Computed properties of K2Sn2Se5O (P1)

K2Sn2Se5O was derived from KSnS3 (P-1; itself a constructed crystal) by replacing 83.3% of the S by Se in an ordered pattern, then replacing S by O.

r2SCAN: meta-GGA DFT (our DFT code), gave the structure
G0W0@PBE: many-body GW (VASP), at the r2SCAN geometry
PBEsol: plane-wave DFT (our DFT code), relaxed for itself

Computing times, on virtual CPUs of a shared Intel Xeon server
Method | k-points | One run
r2SCAN (our DFT code) | 5×4×4 | 3.3 min on 2 CPUs
PBEsol (our DFT code) | 5×4×4 | 4.7 min on 1 CPU
HSE06 (our DFT code) | 3×3×2 | 2.4 min on 1 CPU
G0W0@PBE (VASP) | 3×2×2 | not given
One run is the wall time to compute the 10-atom cell from scratch, at fixed geometry with those k-points, plus any analysis of its bands, orbitals and charges, which differs between methods.

The G0W0@PBE gap is rough, as its basis and k-mesh aren't fully converged.

{"space_group": "P1 (No. 1)", "abc_angstrom": [7.054, 7.426, 7.494], "angles": [103.08, 116.23, 107.22], "sites": [["O", "1a", 0.1314, 0.5098, 0.6093], ["Se", "1a", 0.8134, 0.3921, 0.3821], ["Se", "1a", 0.2616, 0.7529, 0.2432], ["Se", "1a", 0.7553, 0.2734, 0.7502], ["Se", "1a", 0.335, 0.2192, 0.9478], ["Se", "1a", 0.6647, 0.7841, 0.0445], ["K", "1a", 0.2186, 0.2266, 0.3755], ["K", "1a", 0.7851, 0.8194, 0.6512], ["Sn", "1a", 0.2219, 0.508, 0.9078], ["Sn", "1a", 0.813, 0.5145, 0.0884]]}

Property | Method and value
Band gap (eV) | r2SCAN gives 1.71, G0W0@PBE gives 2.48, PBEsol gives 1.26
Formation energy (eV/atom) | r2SCAN gives −0.843, PBEsol gives −0.729
Volume per atom (Å³) | r2SCAN gives 30.58, PBEsol gives 29.79
Mean static permittivity | r2SCAN gives 11.7, PBEsol gives 12.9

In r2SCAN the gap is indirect; the valence edge is mainly Se p; the conduction edge is mainly Se p and Sn s.

At 0 K, r2SCAN finds no imaginary vibration at the zone centre, though the machine-learned potential MACE-MPA-0 finds a vibration that is very soft or unstable.